Relaxed point defects in LaNbO4 (P21/c)

Each is one defect in a periodic cell, named by the atoms that it adds and removes. Nearby atoms may have rearranged, and its site needn't be the most stable one. Unless it was free, the lattice is the bulk crystal's, which may come from another functional.

One O vacancy (La16Nb16O63, charge +2), loosely relaxed in r2SCAN:
95
Lattice="0 11.0586 0 -6.1145 5.5293 -7.855 -9.118 5.5293 7.817" pbc="T T T"
Nb -7.696 15.209 -6.477
Nb -7.591 9.815 -6.433
O -5.966 14.297 -6.23
O -5.591 8.772 -6.002
O -6.903 11.504 -5.472
O -7.024 5.885 -5.423
Nb -5.494 6.942 -5.334
Nb -5.289 12.589 -5.299
O -3.921 5.914 -5.015
O -4.021 11.139 -5.013
La -9.384 12.496 -4.712
La -9.368 18.043 -4.734
O -8.055 14.599 -4.369
O -7.968 9.127 -4.344
O -5.582 7.44 -3.492
O -5.592 12.975 -3.466
La -4.299 4.081 -3.106
La -4.444 9.669 -3.094
O -9.647 10.983 -2.864
O -9.618 16.509 -2.884
O -2.487 8.326 -2.835
O -10.026 8.341 -2.669
O -2.41 2.81 -2.617
O -10.041 13.856 -2.645
Nb -8.382 15.069 -2.557
Nb -8.385 9.559 -2.545
O -6.731 10.624 -2.32
O -6.74 16.131 -2.32
O -7.708 7.85 -1.615
O -7.716 13.358 -1.605
Nb -6.061 6.807 -1.418
Nb -6.072 12.342 -1.38
O -4.42 5.577 -1.268
O -12.049 11.126 -1.28
O -4.43 11.09 -1.273
O -12.052 16.665 -1.311
O -4.801 8.235 -1.069
O -12.476 13.766 -1.054
O -12.474 19.337 -1.098
O -4.799 13.76 -1.033
La -2.499 6.848 -0.886
La -2.472 12.315 -0.815
La -10.11 12.391 -0.786
La -10.062 17.872 -0.828
O -1.259 10.071 -0.461
O -8.768 10.234 -0.454
O -8.863 15.644 -0.45
O -1.02 4.656 -0.361
O -6.426 6.387 0.405
O -14.139 11.852 0.4
O -6.405 11.898 0.437
O -14.012 17.508 0.382
La -12.695 15.42 0.678
La -5.201 4.27 0.763
La -5.141 9.747 0.803
La -12.69 9.791 0.789
O -10.368 8.367 1.017
O -2.455 2.68 1.103
O -2.774 8.242 1.065
O -10.555 13.915 1.162
O -10.773 16.586 1.238
O -3.097 5.34 1.304
Nb -9.117 9.785 1.344
O -3.152 10.937 1.299
O -10.74 11.019 1.274
Nb -9.182 15.309 1.397
O -7.521 14.252 1.544
O -7.477 8.733 1.589
O -8.464 5.947 2.295
O -8.438 11.496 2.328
Nb -6.833 7.025 2.53
Nb -6.784 12.573 2.502
O -5.181 8.235 2.643
O -5.156 13.789 2.573
O -12.765 19.371 2.636
O -5.562 5.597 2.835
O -5.549 11.135 2.864
La -10.849 18.084 3.094
La -10.606 12.419 3.175
O -9.541 9.162 3.478
O -9.492 14.654 3.461
O -7.146 13.005 4.322
O -7.177 7.419 4.352
La -5.841 4.082 4.716
La -5.851 9.58 4.706
O -11.145 16.519 4.934
O -11.126 10.955 5.007
Nb -9.843 9.52 5.314
Nb -9.909 15.094 5.26
O -8.226 10.62 5.483
O -8.27 16.122 5.517
O -9.301 13.302 6.115
O -9.232 7.82 6.228
Nb -7.585 12.375 6.4
Nb -7.577 6.778 6.454

One O vacancy (La16Nb16O63), loosely relaxed in r2SCAN:
95
Lattice="0 11.0586 0 -6.1145 5.5293 -7.855 -9.118 5.5293 7.817" pbc="T T T"
Nb -7.637 9.811 -6.488
Nb -7.642 15.302 -6.469
O -5.972 8.785 -6.322
O -6.012 14.223 -6.307
O -6.953 5.904 -5.472
O -6.983 11.516 -5.529
Nb -5.394 7.066 -5.36
Nb -5.33 12.556 -5.319
O -4.071 11.13 -4.973
La -9.371 12.521 -4.754
La -9.357 18.059 -4.749
O -8.018 9.133 -4.378
O -8.05 14.636 -4.372
O -5.545 7.305 -3.455
O -5.671 12.973 -3.496
La -4.398 4.074 -3.119
La -4.358 9.558 -3.117
O -9.635 10.992 -2.897
O -9.636 16.518 -2.9
O -10.044 8.347 -2.668
O -10.05 13.867 -2.652
O -2.469 2.817 -2.641
O -2.41 8.364 -2.638
Nb -8.395 9.554 -2.561
Nb -8.405 15.075 -2.559
O -6.743 10.594 -2.323
O -6.744 16.09 -2.308
O -7.714 7.831 -1.655
O -7.738 13.356 -1.607
Nb -6.071 6.778 -1.415
Nb -6.089 12.316 -1.403
O -4.438 5.548 -1.265
O -12.039 11.096 -1.29
O -4.43 11.099 -1.296
O -12.066 16.623 -1.322
O -4.823 8.217 -1.054
O -12.436 13.751 -1.08
O -4.839 13.764 -1.086
O -12.47 19.282 -1.076
La -2.523 6.822 -0.829
La -10.125 12.348 -0.817
La -2.502 12.353 -0.808
La -10.133 17.881 -0.84
O -1.235 4.698 -0.5
O -8.806 15.758 -0.461
O -8.844 10.205 -0.445
O -1.181 10.226 -0.433
O -6.426 6.392 0.425
O -6.41 11.904 0.42
O -14.066 11.979 0.427
O -14.038 17.404 0.405
La -12.761 9.789 0.735
La -5.119 4.244 0.795
La -5.107 9.765 0.795
La -12.703 15.26 0.798
O -2.758 2.835 1.049
O -10.421 8.357 1.013
O -2.79 8.362 1.038
O -10.374 13.904 1.034
O -3.181 5.491 1.266
O -10.857 10.995 1.334
O -3.16 11.013 1.282
O -10.793 16.547 1.255
Nb -9.177 9.789 1.385
Nb -9.131 15.349 1.362
O -7.517 8.764 1.599
O -7.49 14.289 1.576
O -8.491 6.001 2.304
O -8.492 11.54 2.266
Nb -6.835 7.037 2.516
Nb -6.825 12.562 2.515
O -5.189 8.246 2.623
O -12.78 13.678 2.609
O -5.179 13.771 2.624
O -12.836 19.37 2.615
O -5.593 5.594 2.86
O -5.591 11.122 2.855
La -10.776 12.578 3.109
La -10.889 18.084 3.08
O -9.589 9.148 3.451
O -9.527 14.708 3.474
O -7.179 7.452 4.339
O -7.182 12.974 4.331
La -5.875 4.069 4.719
La -5.878 9.578 4.706
O -11.25 10.976 4.863
O -11.134 16.539 4.948
Nb -9.951 9.571 5.291
Nb -9.892 15.113 5.299
O -8.294 10.63 5.466
O -8.229 16.124 5.541
O -9.25 7.847 6.173
O -9.236 13.37 6.218
Nb -7.593 6.808 6.442
Nb -7.606 12.303 6.441

One O vacancy (La16Nb16O63, charge +1, atomic moments summing to 0.6 μB), loosely relaxed in r2SCAN:
95
Lattice="0 11.0586 0 -6.1145 5.5293 -7.855 -9.118 5.5293 7.817" pbc="T T T"
Nb -7.687 9.841 -6.496
Nb -7.648 15.289 -6.472
O -5.948 8.834 -6.296
O -6 14.245 -6.291
O -6.943 5.912 -5.511
O -6.989 11.531 -5.523
Nb -5.439 7.141 -5.394
Nb -5.335 12.556 -5.314
O -4.076 11.127 -4.98
La -9.378 12.542 -4.737
La -9.363 18.056 -4.746
O -8.016 9.13 -4.385
O -8.055 14.652 -4.372
O -5.562 7.322 -3.498
O -5.672 12.966 -3.488
La -4.402 4.039 -3.075
La -4.356 9.573 -3.109
O -9.641 10.998 -2.897
O -9.641 16.522 -2.895
O -10.043 8.35 -2.676
O -2.41 8.366 -2.667
O -2.447 2.811 -2.623
Nb -8.406 9.558 -2.573
O -10.047 13.872 -2.647
Nb -8.406 15.085 -2.553
O -6.75 10.596 -2.322
O -6.739 16.104 -2.321
O -7.713 7.838 -1.658
O -7.736 13.363 -1.605
Nb -6.086 6.782 -1.408
Nb -6.103 12.307 -1.403
O -4.438 5.551 -1.265
O -12.051 11.094 -1.29
O -4.436 11.091 -1.296
O -12.068 16.62 -1.312
O -4.824 8.215 -1.076
O -12.436 13.743 -1.064
O -4.839 13.756 -1.081
O -12.459 19.278 -1.102
La -2.535 6.845 -0.852
La -2.509 12.338 -0.804
La -10.136 12.353 -0.811
La -10.133 17.887 -0.842
O -1.229 4.718 -0.471
O -8.793 15.768 -0.465
O -8.859 10.204 -0.45
O -1.197 10.202 -0.441
O -6.43 6.391 0.419
O -14.04 11.905 0.445
O -6.415 11.898 0.421
O -14.03 17.438 0.407
La -12.735 9.719 0.713
La -5.151 4.239 0.788
La -5.115 9.755 0.791
La -12.682 15.277 0.793
O -2.746 2.828 1.046
O -2.795 8.347 1.041
O -10.437 8.359 1.016
O -10.355 13.91 1.037
O -3.184 5.481 1.28
O -3.16 11.003 1.285
O -10.784 16.552 1.25
Nb -9.18 9.791 1.374
O -10.875 10.982 1.365
Nb -9.116 15.358 1.358
O -7.529 8.755 1.592
O -7.481 14.294 1.574
O -8.493 6.009 2.308
O -8.491 11.532 2.255
Nb -6.842 7.043 2.532
Nb -6.814 12.558 2.511
O -5.198 8.253 2.631
O -12.764 13.587 2.552
O -5.177 13.768 2.615
O -12.837 19.377 2.643
O -5.601 5.597 2.848
O -5.587 11.118 2.852
La -10.705 12.588 3.116
La -10.89 18.073 3.078
O -9.569 9.126 3.468
O -9.514 14.727 3.474
O -7.189 12.967 4.321
O -7.174 7.441 4.359
La -5.877 4.066 4.703
La -5.88 9.583 4.713
O -11.225 10.972 4.867
O -11.141 16.54 4.949
Nb -9.945 9.561 5.277
Nb -9.89 15.121 5.301
O -8.29 10.624 5.478
O -8.233 16.139 5.541
O -9.228 7.858 6.234
O -9.239 13.367 6.201
Nb -7.61 12.299 6.435
Nb -7.592 6.804 6.462
